Relaxed structures from a DFT study of these cases:
- a single Rh adatom on bare θ-TaN(0001), ending in Ta
- a 2-atom Rh cluster on bare θ-TaN(0001), ending in Ta
- a 3-atom Rh cluster on bare θ-TaN(0001), ending in Ta
- a 4-atom Rh cluster on bare θ-TaN(0001), ending in Ta
- a 5-atom Rh cluster on bare θ-TaN(0001), ending in Ta
- a 6-atom Rh cluster on bare θ-TaN(0001), ending in Ta

They can include metastable forms and reference structures, such as a clean host or a free molecule. Learned potentials proposed many of the starting structures, and made any amorphous part.

A slab (N36Rh5Ta48), relaxed in RPBE with the first 36 atoms held:
89
Lattice="10.1499 0 0 -5.0749 8.79 0 0 0 27.1" pbc="T T F"
Ta 0 0 2
Ta 5.075 0 2
Ta 2.537 1.465 2
Ta 7.612 1.465 2
Ta 0 2.93 2
Ta 5.075 2.93 2
Ta -2.538 4.395 2
Ta 2.537 4.395 2
Ta 0 5.86 2
Ta 5.075 5.86 2
Ta -2.538 7.325 2
Ta 2.537 7.325 2
N 3.383 0 3.44
N 8.458 0 3.44
N 0.846 1.465 3.44
N 5.921 1.465 3.44
N -1.692 2.93 3.44
N 3.383 2.93 3.44
N 0.846 4.395 3.44
N 5.921 4.395 3.44
N -1.692 5.86 3.44
N 3.383 5.86 3.44
N -4.229 7.325 3.44
N 0.846 7.325 3.44
Ta 0 0 4.88
Ta 5.075 0 4.88
Ta 2.537 1.465 4.88
Ta 7.612 1.465 4.88
Ta 0 2.93 4.88
Ta 5.075 2.93 4.88
Ta -2.538 4.395 4.88
Ta 2.537 4.395 4.88
Ta 0 5.86 4.88
Ta 5.075 5.86 4.88
Ta -2.538 7.325 4.88
Ta 2.537 7.325 4.88
N 8.459 0.001 6.344
N 0.845 1.466 6.341
N 5.922 1.464 6.344
N -1.691 2.929 6.343
N 3.382 2.931 6.345
N 0.846 4.396 6.343
N 5.921 4.394 6.341
N -1.692 5.859 6.345
N 3.383 5.861 6.341
N 0.846 7.326 6.34
N 5.92 7.324 6.342
N -1.693 8.789 6.343
Ta -0.001 0.002 7.81
Ta 5.073 -0.001 7.811
Ta 2.537 1.466 7.811
Ta 7.615 1.466 7.816
Ta -0.001 2.931 7.813
Ta 5.073 2.928 7.812
Ta 2.536 4.398 7.813
Ta 7.611 4.394 7.814
Ta 0.002 5.86 7.81
Ta 5.076 5.859 7.81
Ta -2.539 7.322 7.811
Ta 2.538 7.326 7.808
N 0.832 1.471 9.244
N -1.681 2.932 9.246
N 3.376 2.944 9.248
N 0.845 4.394 9.239
N 5.917 4.395 9.234
N 3.391 5.876 9.248
N 0.858 7.326 9.229
N 5.903 7.322 9.241
N -1.706 8.784 9.239
N 3.393 8.786 9.243
N 5.928 1.457 9.256
N -1.696 5.846 9.259
Ta 2.5 1.462 10.748
Ta 5.088 2.942 10.75
Ta 0.014 2.96 10.742
Ta 0.003 5.86 10.749
Ta 5.049 5.851 10.727
Ta 2.55 7.352 10.727
Ta -5.067 8.789 10.729
Ta -0.005 8.755 10.748
Ta 7.628 1.465 10.756
Ta 2.55 4.411 10.752
Ta 7.609 4.37 10.753
Ta -2.574 7.311 10.752
Rh 3.407 0.071 12.736
Rh 5.809 1.425 12.714
Rh 3.436 2.825 12.715
Rh -1.595 5.888 12.657
Rh 4.239 1.463 14.77

A slab (N36Rh6Ta48), relaxed in PBEsol with the first 36 atoms held:
90
Lattice="10.1499 0 0 -5.0749 8.79 0 0 0 27.1" pbc="T T F"
Ta 0 0 2
Ta 5.075 0 2
Ta 2.537 1.465 2
Ta 7.612 1.465 2
Ta 0 2.93 2
Ta 5.075 2.93 2
Ta -2.538 4.395 2
Ta 2.537 4.395 2
Ta 0 5.86 2
Ta 5.075 5.86 2
Ta -2.538 7.325 2
Ta 2.537 7.325 2
N 3.383 0 3.44
N 8.458 0 3.44
N 0.846 1.465 3.44
N 5.921 1.465 3.44
N -1.692 2.93 3.44
N 3.383 2.93 3.44
N 0.846 4.395 3.44
N 5.921 4.395 3.44
N -1.692 5.86 3.44
N 3.383 5.86 3.44
N -4.229 7.325 3.44
N 0.846 7.325 3.44
Ta 0 0 4.88
Ta 5.075 0 4.88
Ta 2.537 1.465 4.88
Ta 7.612 1.465 4.88
Ta 0 2.93 4.88
Ta 5.075 2.93 4.88
Ta -2.538 4.395 4.88
Ta 2.537 4.395 4.88
Ta 0 5.86 4.88
Ta 5.075 5.86 4.88
Ta -2.538 7.325 4.88
Ta 2.537 7.325 4.88
N 3.382 0 6.311
N 8.46 0 6.317
N 0.845 1.465 6.313
N 5.921 1.466 6.311
N -1.691 2.931 6.313
N 3.382 2.931 6.317
N 0.846 4.394 6.313
N 5.921 4.396 6.313
N -1.692 5.859 6.316
N 3.384 5.859 6.313
N 0.846 7.324 6.311
N 5.92 7.325 6.313
Ta -0.001 0 7.759
Ta 5.075 0 7.751
Ta 2.535 1.466 7.754
Ta 7.614 1.466 7.754
Ta 0 2.93 7.757
Ta 5.075 2.932 7.754
Ta -2.538 4.395 7.76
Ta 2.537 4.395 7.759
Ta 0 5.858 7.754
Ta 5.075 5.86 7.757
Ta -2.54 7.324 7.754
Ta 2.539 7.324 7.754
N 3.373 0 9.153
N 8.473 0 9.165
N 0.833 1.473 9.159
N 5.925 1.473 9.153
N -1.679 2.938 9.159
N 3.376 2.943 9.165
N 0.846 4.381 9.159
N 5.921 4.41 9.159
N -1.699 5.848 9.165
N 3.396 5.853 9.159
N 0.851 7.317 9.153
N 5.908 7.318 9.159
Ta 5.075 0 10.617
Ta 10.131 0 10.645
Ta 2.505 1.46 10.635
Ta 7.624 1.495 10.635
Ta 0 2.93 10.627
Ta 5.095 2.956 10.635
Ta -2.529 4.41 10.647
Ta 2.546 4.379 10.645
Ta 0.02 5.835 10.635
Ta 5.074 5.86 10.627
Ta -2.569 7.33 10.635
Ta 2.549 7.295 10.635
Rh 8.293 0.001 12.535
Rh 3.466 2.787 12.535
Rh -1.607 6.007 12.536
Rh 3.42 0.001 12.559
Rh 5.9 1.429 12.559
Rh 0.827 7.358 12.559

A slab (N36Rh6Ta48), relaxed in PBEsol with the first 36 atoms held:
90
Lattice="10.1499 0 0 -5.0749 8.79 0 0 0 27.1" pbc="T T F"
Ta 0 0 2
Ta 5.075 0 2
Ta 2.537 1.465 2
Ta 7.612 1.465 2
Ta 0 2.93 2
Ta 5.075 2.93 2
Ta -2.538 4.395 2
Ta 2.537 4.395 2
Ta 0 5.86 2
Ta 5.075 5.86 2
Ta -2.538 7.325 2
Ta 2.537 7.325 2
N 3.383 0 3.44
N 8.458 0 3.44
N 0.846 1.465 3.44
N 5.921 1.465 3.44
N -1.692 2.93 3.44
N 3.383 2.93 3.44
N 0.846 4.395 3.44
N 5.921 4.395 3.44
N -1.692 5.86 3.44
N 3.383 5.86 3.44
N -4.229 7.325 3.44
N 0.846 7.325 3.44
Ta 0 0 4.88
Ta 5.075 0 4.88
Ta 2.537 1.465 4.88
Ta 7.612 1.465 4.88
Ta 0 2.93 4.88
Ta 5.075 2.93 4.88
Ta -2.538 4.395 4.88
Ta 2.537 4.395 4.88
Ta 0 5.86 4.88
Ta 5.075 5.86 4.88
Ta -2.538 7.325 4.88
Ta 2.537 7.325 4.88
N 3.382 -0.001 6.316
N 8.459 -0.001 6.314
N 0.847 1.466 6.315
N 5.92 1.46 6.312
N -1.686 2.928 6.312
N 3.38 2.93 6.315
N 0.847 4.396 6.316
N 5.918 4.399 6.31
N -1.69 5.863 6.315
N 3.384 5.862 6.315
N 0.844 7.324 6.315
N 5.919 7.326 6.315
Ta 7.614 1.462 7.748
Ta 5.074 2.928 7.741
Ta -2.536 4.395 7.741
Ta 0 0 7.757
Ta 2.536 1.463 7.761
Ta 0.006 2.931 7.764
Ta 2.535 4.397 7.759
Ta 0.002 5.86 7.762
Ta 5.072 5.865 7.761
Ta -2.538 7.328 7.759
Ta 2.537 7.324 7.757
Ta -0.004 8.785 7.764
N 5.918 4.399 9.137
N 5.92 1.442 9.153
N 0.848 1.46 9.165
N -1.671 2.92 9.153
N 3.379 2.931 9.16
N 0.85 4.397 9.163
N -1.69 5.865 9.161
N 3.379 5.875 9.165
N 0.849 7.321 9.165
N 5.909 7.336 9.165
N -1.695 8.787 9.163
N 3.391 8.777 9.151
Ta 0.003 0.033 10.618
Ta 7.622 1.448 10.615
Ta 5.097 2.922 10.582
Ta 2.555 4.414 10.642
Ta 7.607 4.372 10.582
Ta -2.563 7.32 10.643
Ta 2.507 7.338 10.617
Ta 2.559 1.469 10.655
Ta 0.021 2.925 10.668
Ta -0.014 5.844 10.655
Ta 5.065 5.877 10.664
Ta -0.007 8.769 10.669
Rh 3.427 2.996 12.506
Rh 5.97 4.31 12.548
Rh -1.775 5.853 12.508
Rh 6.015 1.596 12.57
Rh 8.306 2.916 12.566
Rh 6.728 3.024 14.562

A slab (N36Rh6Ta48), relaxed in PBEsol with the first 36 atoms held:
90
Lattice="10.1499 0 0 -5.0749 8.79 0 0 0 27.1" pbc="T T F"
Ta 0 0 2
Ta 5.075 0 2
Ta 2.537 1.465 2
Ta 7.612 1.465 2
Ta 0 2.93 2
Ta 5.075 2.93 2
Ta -2.538 4.395 2
Ta 2.537 4.395 2
Ta 0 5.86 2
Ta 5.075 5.86 2
Ta -2.538 7.325 2
Ta 2.537 7.325 2
N 3.383 0 3.44
N 8.458 0 3.44
N 0.846 1.465 3.44
N 5.921 1.465 3.44
N -1.692 2.93 3.44
N 3.383 2.93 3.44
N 0.846 4.395 3.44
N 5.921 4.395 3.44
N -1.692 5.86 3.44
N 3.383 5.86 3.44
N -4.229 7.325 3.44
N 0.846 7.325 3.44
Ta 0 0 4.88
Ta 5.075 0 4.88
Ta 2.537 1.465 4.88
Ta 7.612 1.465 4.88
Ta 0 2.93 4.88
Ta 5.075 2.93 4.88
Ta -2.538 4.395 4.88
Ta 2.537 4.395 4.88
Ta 0 5.86 4.88
Ta 5.075 5.86 4.88
Ta -2.538 7.325 4.88
Ta 2.537 7.325 4.88
N 3.381 -0.001 6.315
N 0.845 1.464 6.313
N 5.921 1.464 6.314
N -1.691 2.929 6.314
N 3.384 2.932 6.311
N 0.847 4.396 6.315
N 5.92 4.396 6.315
N -1.694 5.861 6.311
N 3.384 5.861 6.317
N 0.847 7.325 6.312
N 5.919 7.324 6.317
N 3.384 8.788 6.312
Ta 2.535 1.467 7.751
Ta 7.613 1.464 7.755
Ta 0.001 2.93 7.752
Ta 5.076 2.929 7.756
Ta -2.537 4.394 7.756
Ta 2.538 4.397 7.759
Ta -0.001 5.864 7.751
Ta 5.074 5.862 7.765
Ta -2.54 7.325 7.759
Ta 2.54 7.323 7.759
Ta 0 8.789 7.752
Ta 5.075 8.786 7.759
N 0.842 1.454 9.146
N 3.38 2.938 9.141
N -1.697 5.867 9.141
N 0.857 7.323 9.146
N 3.367 0 9.175
N 5.923 1.452 9.152
N -1.681 2.922 9.152
N 0.854 4.409 9.175
N 5.92 4.396 9.178
N 3.379 5.867 9.166
N -4.232 7.333 9.166
N 3.395 8.77 9.17
Ta 0.015 0.009 10.631
Ta 7.638 1.422 10.639
Ta 2.533 1.476 10.624
Ta 0.004 2.916 10.631
Ta 5.046 2.92 10.638
Ta -2.515 4.415 10.638
Ta 2.542 4.402 10.65
Ta -0.007 5.869 10.624
Ta -2.546 7.325 10.65
Ta 2.523 7.317 10.631
Ta 0.011 8.779 10.631
Ta 5.077 5.857 10.652
Rh 3.405 0.139 12.486
Rh 0.716 4.446 12.486
Rh 5.976 1.555 12.573
Rh 8.351 2.929 12.574
Rh 5.996 4.258 12.556
Rh 6.764 2.931 14.556

A slab (N36Rh6Ta48, net moment 4 μB), relaxed in r2SCAN+rVV10 with the first 36 atoms held:
90
Lattice="10.1499 0 0 -5.0749 8.79 0 0 0 27.1" pbc="T T F"
Ta 0 0 2
Ta 5.075 0 2
Ta 2.537 1.465 2
Ta 7.612 1.465 2
Ta 0 2.93 2
Ta 5.075 2.93 2
Ta -2.538 4.395 2
Ta 2.537 4.395 2
Ta 0 5.86 2
Ta 5.075 5.86 2
Ta -2.538 7.325 2
Ta 2.537 7.325 2
N 3.383 0 3.44
N 8.458 0 3.44
N 0.846 1.465 3.44
N 5.921 1.465 3.44
N -1.692 2.93 3.44
N 3.383 2.93 3.44
N 0.846 4.395 3.44
N 5.921 4.395 3.44
N -1.692 5.86 3.44
N 3.383 5.86 3.44
N -4.229 7.325 3.44
N 0.846 7.325 3.44
Ta 0 0 4.88
Ta 5.075 0 4.88
Ta 2.537 1.465 4.88
Ta 7.612 1.465 4.88
Ta 0 2.93 4.88
Ta 5.075 2.93 4.88
Ta -2.538 4.395 4.88
Ta 2.537 4.395 4.88
Ta 0 5.86 4.88
Ta 5.075 5.86 4.88
Ta -2.538 7.325 4.88
Ta 2.537 7.325 4.88
N 3.382 0 6.319
N 8.459 0 6.323
N 0.845 1.465 6.319
N 5.921 1.466 6.319
N -1.692 2.931 6.319
N 3.382 2.931 6.323
N 0.846 4.395 6.319
N 5.921 4.396 6.319
N -1.693 5.859 6.323
N 3.383 5.859 6.319
N -4.23 7.325 6.319
N 0.846 7.324 6.319
Ta 0 0 7.77
Ta 5.075 0 7.765
Ta 2.536 1.466 7.766
Ta 7.613 1.465 7.766
Ta 0 2.93 7.767
Ta 5.074 2.931 7.766
Ta -2.538 4.395 7.77
Ta 2.537 4.395 7.77
Ta 0 5.859 7.766
Ta 5.075 5.86 7.767
Ta -2.539 7.324 7.766
Ta 2.538 7.325 7.766
N 3.375 0 9.175
N 8.473 0 9.185
N 0.835 1.473 9.173
N 5.925 1.472 9.175
N -1.68 2.936 9.174
N 3.376 2.943 9.185
N 0.845 4.382 9.173
N 5.919 4.408 9.174
N -1.699 5.847 9.185
N 3.395 5.854 9.173
N 0.85 7.318 9.175
N 5.91 7.317 9.173
Ta 5.075 0 10.647
Ta 10.136 0 10.668
Ta 2.504 1.461 10.661
Ta 7.626 1.496 10.661
Ta 0 2.93 10.652
Ta 5.094 2.957 10.661
Ta -2.531 4.407 10.668
Ta 2.544 4.383 10.668
Ta 0.02 5.833 10.661
Ta 5.075 5.86 10.652
Ta -2.571 7.329 10.661
Ta 2.551 7.294 10.661
Rh 3.412 0.001 12.593
Rh 8.299 0 12.57
Rh 5.905 1.438 12.593
Rh 3.463 2.792 12.57
Rh -1.611 6 12.57
Rh 0.831 7.351 12.593

A slab (N36Rh6Ta48), relaxed in RPBE with the first 36 atoms held:
90
Lattice="10.1499 0 0 -5.0749 8.79 0 0 0 27.1" pbc="T T F"
Ta 0 0 2
Ta 5.075 0 2
Ta 2.537 1.465 2
Ta 7.612 1.465 2
Ta 0 2.93 2
Ta 5.075 2.93 2
Ta -2.538 4.395 2
Ta 2.537 4.395 2
Ta 0 5.86 2
Ta 5.075 5.86 2
Ta -2.538 7.325 2
Ta 2.537 7.325 2
N 3.383 0 3.44
N 8.458 0 3.44
N 0.846 1.465 3.44
N 5.921 1.465 3.44
N -1.692 2.93 3.44
N 3.383 2.93 3.44
N 0.846 4.395 3.44
N 5.921 4.395 3.44
N -1.692 5.86 3.44
N 3.383 5.86 3.44
N -4.229 7.325 3.44
N 0.846 7.325 3.44
Ta 0 0 4.88
Ta 5.075 0 4.88
Ta 2.537 1.465 4.88
Ta 7.612 1.465 4.88
Ta 0 2.93 4.88
Ta 5.075 2.93 4.88
Ta -2.538 4.395 4.88
Ta 2.537 4.395 4.88
Ta 0 5.86 4.88
Ta 5.075 5.86 4.88
Ta -2.538 7.325 4.88
Ta 2.537 7.325 4.88
N 3.383 0 6.341
N 8.459 0 6.344
N 0.845 1.465 6.341
N 5.92 1.465 6.341
N -1.692 2.93 6.341
N 3.382 2.931 6.344
N 0.846 4.395 6.341
N 5.921 4.395 6.341
N -1.692 5.859 6.344
N 3.383 5.86 6.341
N -4.23 7.325 6.341
N 0.846 7.325 6.341
Ta 0 0 7.812
Ta 5.075 0 7.814
Ta 2.537 1.466 7.811
Ta 7.613 1.465 7.811
Ta 0 2.93 7.81
Ta 5.074 2.931 7.811
Ta -2.538 4.395 7.812
Ta 2.537 4.395 7.812
Ta -0.001 5.859 7.811
Ta 5.075 5.86 7.81
Ta -2.538 7.324 7.811
Ta 2.538 7.325 7.811
N 3.376 0 9.245
N 0.837 1.472 9.241
N 5.924 1.471 9.245
N -1.681 2.933 9.241
N 0.843 4.384 9.241
N 5.918 4.406 9.241
N 3.394 5.856 9.241
N 0.849 7.319 9.245
N 5.912 7.317 9.241
N 8.473 0 9.251
N 3.376 2.943 9.251
N -1.699 5.847 9.251
Ta 5.075 0 10.749
Ta 10.143 0 10.75
Ta 0 2.93 10.734
Ta -2.535 4.4 10.75
Ta 2.54 4.39 10.75
Ta 5.075 5.86 10.734
Ta 2.507 1.464 10.75
Ta 7.627 1.491 10.75
Ta 5.09 2.956 10.75
Ta 0.015 5.834 10.75
Ta -2.568 7.326 10.75
Ta 2.552 7.299 10.75
Rh 3.38 0 12.733
Rh 8.349 0 12.702
Rh 5.922 1.467 12.733
Rh 3.438 2.836 12.702
Rh -1.637 5.955 12.702
Rh 0.847 7.323 12.733

A slab (N36Rh6Ta48, net moment 2.8 μB), relaxed in r2SCAN+rVV10 with the first 36 atoms held:
90
Lattice="10.1499 0 0 -5.0749 8.79 0 0 0 27.1" pbc="T T F"
Ta 0 0 2
Ta 5.075 0 2
Ta 2.537 1.465 2
Ta 7.612 1.465 2
Ta 0 2.93 2
Ta 5.075 2.93 2
Ta -2.538 4.395 2
Ta 2.537 4.395 2
Ta 0 5.86 2
Ta 5.075 5.86 2
Ta -2.538 7.325 2
Ta 2.537 7.325 2
N 3.383 0 3.44
N 8.458 0 3.44
N 0.846 1.465 3.44
N 5.921 1.465 3.44
N -1.692 2.93 3.44
N 3.383 2.93 3.44
N 0.846 4.395 3.44
N 5.921 4.395 3.44
N -1.692 5.86 3.44
N 3.383 5.86 3.44
N -4.229 7.325 3.44
N 0.846 7.325 3.44
Ta 0 0 4.88
Ta 5.075 0 4.88
Ta 2.537 1.465 4.88
Ta 7.612 1.465 4.88
Ta 0 2.93 4.88
Ta 5.075 2.93 4.88
Ta -2.538 4.395 4.88
Ta 2.537 4.395 4.88
Ta 0 5.86 4.88
Ta 5.075 5.86 4.88
Ta -2.538 7.325 4.88
Ta 2.537 7.325 4.88
N 3.381 -0.001 6.321
N 0.848 1.466 6.32
N 5.92 1.46 6.318
N -1.687 2.928 6.318
N 3.38 2.93 6.321
N 0.847 4.396 6.321
N 5.919 4.398 6.316
N -1.69 5.862 6.321
N 3.383 5.862 6.32
N 0.844 7.324 6.32
N 5.919 7.326 6.32
N 3.384 8.789 6.319
Ta 0 -0.001 7.767
Ta 2.536 1.464 7.773
Ta 7.614 1.462 7.761
Ta 0.006 2.931 7.773
Ta 5.075 2.928 7.755
Ta -2.536 4.394 7.755
Ta 2.535 4.397 7.77
Ta 0.001 5.861 7.773
Ta 5.072 5.864 7.773
Ta -2.538 7.328 7.77
Ta 2.537 7.324 7.767
Ta -0.004 8.785 7.773
N 5.92 1.442 9.173
N 0.848 1.46 9.181
N -1.671 2.919 9.172
N 3.38 2.931 9.182
N 0.849 4.398 9.178
N 5.919 4.397 9.158
N -1.692 5.863 9.182
N 3.379 5.876 9.181
N 0.849 7.321 9.182
N 5.909 7.336 9.181
N -1.696 8.789 9.178
N 3.39 8.779 9.169
Ta 0.002 0.033 10.645
Ta 7.623 1.447 10.645
Ta 5.097 2.92 10.612
Ta 7.609 4.371 10.612
Ta 2.507 7.34 10.645
Ta 2.56 1.469 10.684
Ta 0.029 2.925 10.685
Ta 2.555 4.419 10.666
Ta -0.015 5.843 10.684
Ta 5.065 5.877 10.691
Ta -2.568 7.322 10.666
Ta -0.01 8.762 10.685
Rh 3.415 3.014 12.54
Rh -1.783 5.873 12.541
Rh 6.005 1.578 12.598
Rh 8.325 2.915 12.596
Rh 5.97 4.31 12.588
Rh 6.746 2.982 14.639

A slab (N36Rh6Ta48), relaxed in RPBE with the first 36 atoms held:
90
Lattice="10.1499 0 0 -5.0749 8.79 0 0 0 27.1" pbc="T T F"
Ta 0 0 2
Ta 5.075 0 2
Ta 2.537 1.465 2
Ta 7.612 1.465 2
Ta 0 2.93 2
Ta 5.075 2.93 2
Ta -2.538 4.395 2
Ta 2.537 4.395 2
Ta 0 5.86 2
Ta 5.075 5.86 2
Ta -2.538 7.325 2
Ta 2.537 7.325 2
N 3.383 0 3.44
N 8.458 0 3.44
N 0.846 1.465 3.44
N 5.921 1.465 3.44
N -1.692 2.93 3.44
N 3.383 2.93 3.44
N 0.846 4.395 3.44
N 5.921 4.395 3.44
N -1.692 5.86 3.44
N 3.383 5.86 3.44
N -4.229 7.325 3.44
N 0.846 7.325 3.44
Ta 0 0 4.88
Ta 5.075 0 4.88
Ta 2.537 1.465 4.88
Ta 7.612 1.465 4.88
Ta 0 2.93 4.88
Ta 5.075 2.93 4.88
Ta -2.538 4.395 4.88
Ta 2.537 4.395 4.88
Ta 0 5.86 4.88
Ta 5.075 5.86 4.88
Ta -2.538 7.325 4.88
Ta 2.537 7.325 4.88
N 8.458 0 6.341
N 0.847 1.466 6.342
N 5.919 1.461 6.341
N -1.688 2.929 6.341
N 3.382 2.93 6.343
N 0.847 4.395 6.343
N 5.919 4.397 6.34
N -1.691 5.861 6.343
N 3.384 5.862 6.341
N 0.844 7.324 6.342
N 5.919 7.325 6.341
N -1.693 8.789 6.343
Ta 0 0 7.809
Ta 2.537 1.464 7.814
Ta 7.613 1.463 7.806
Ta 0.005 2.931 7.817
Ta 5.074 2.929 7.804
Ta -2.537 4.395 7.804
Ta 2.536 4.396 7.812
Ta 0.001 5.86 7.814
Ta 5.073 5.863 7.817
Ta -2.538 7.327 7.813
Ta 2.537 7.325 7.809
Ta -0.003 8.786 7.817
N 5.918 1.445 9.243
N 0.848 1.46 9.244
N -1.673 2.922 9.243
N 3.38 2.93 9.249
N 0.852 4.397 9.241
N 5.919 4.398 9.233
N -1.69 5.863 9.249
N 3.38 5.876 9.245
N 0.849 7.321 9.244
N 5.909 7.336 9.245
N -1.697 8.785 9.241
N 3.389 8.779 9.233
Ta 0.001 0.03 10.724
Ta 7.621 1.45 10.731
Ta 5.093 2.92 10.715
Ta 2.553 4.418 10.75
Ta 7.612 4.374 10.715
Ta -2.565 7.322 10.75
Ta 2.51 7.339 10.724
Ta 2.554 1.463 10.761
Ta 0.03 2.925 10.774
Ta -0.006 5.845 10.762
Ta 5.063 5.88 10.775
Ta -0.011 8.761 10.774
Rh 6.014 1.55 12.74
Rh 8.343 2.893 12.738
Rh 3.363 2.994 12.674
Rh 5.963 4.321 12.727
Rh -1.74 5.908 12.675
Rh 6.735 3 14.791
